Crystal record: Sc3Sn3Si2 (P-62m)

Sc3Sn3Si2 was derived from Sc3Si5 (P-62m; itself a constructed crystal) by replacing 60% of the Si by Sn in an ordered pattern.

We optimised the atoms and lattice with plane-wave r2SCAN in VASP, keeping the symmetry. We then ran the hybrid HSE06 (VASP) and PBEsol+SOC (GPAW) on the result. For comparison we relaxed it with PBEsol (VASP).

Computing times, on virtual CPUs of a shared Intel Xeon server
Method | k-points | One run
r2SCAN (VASP) | 7×7×10 | not given
r2SCAN (GPAW) | 7×7×10 | 4.6 min on 8 CPUs
PBEsol (VASP) | 7×7×10 | not given
PBEsol+SOC (GPAW) | 7×7×10 | 3.8 min on 6 CPUs
OFR2 (VASP) | 7×7×10 | not given
MS2 (VASP) | 7×7×10 | not given
HSE06 (VASP) | 6×6×10 | not given
One run is the wall time to compute the 8-atom cell from scratch, at fixed geometry with those k-points, plus any analysis of its bands, orbitals and charges, which differs between methods. HSE06 (VASP) takes its exact exchange from every second k-point along each axis.

HSE06 tends to make a metal's bands too wide and its moments too large, so a GGA is often nearer to measurement. The density of states is a broadened average over interpolated bands, and can be 20% or more from the value at the Fermi level itself.

The crystal is hexagonal (P-62m). Its primitive cell in extended XYZ format, in Å:
8
Lattice="7.0927 0 0 -3.5463 6.1424 0 0 0 3.8784" pbc="T T T"
Si 0 4.095 1.939
Si 3.546 2.047 1.939
Sn 5.304 0 1.939
Sn 0.894 1.549 1.939
Sn -2.652 4.594 1.939
Sc 2.824 0 0
Sc 2.134 3.697 0
Sc -1.412 2.446 0

Formation energy (eV/atom): r2SCAN gives −0.466, PBEsol gives −0.538
Volume per atom (Å³): r2SCAN gives 21.12, PBEsol gives 20.49
Density of states within 0.4 eV of E_F (states/eV per atom): r2SCAN gives 0.54, HSE06 gives 0.43, PBEsol gives 0.59, PBEsol+SOC gives 0.59

It has no band gap in r2SCAN. It has none in HSE06 either.

At 0 K, the machine-learned potential PET-OMAD-S finds no imaginary vibration in a supercell of 16 atoms.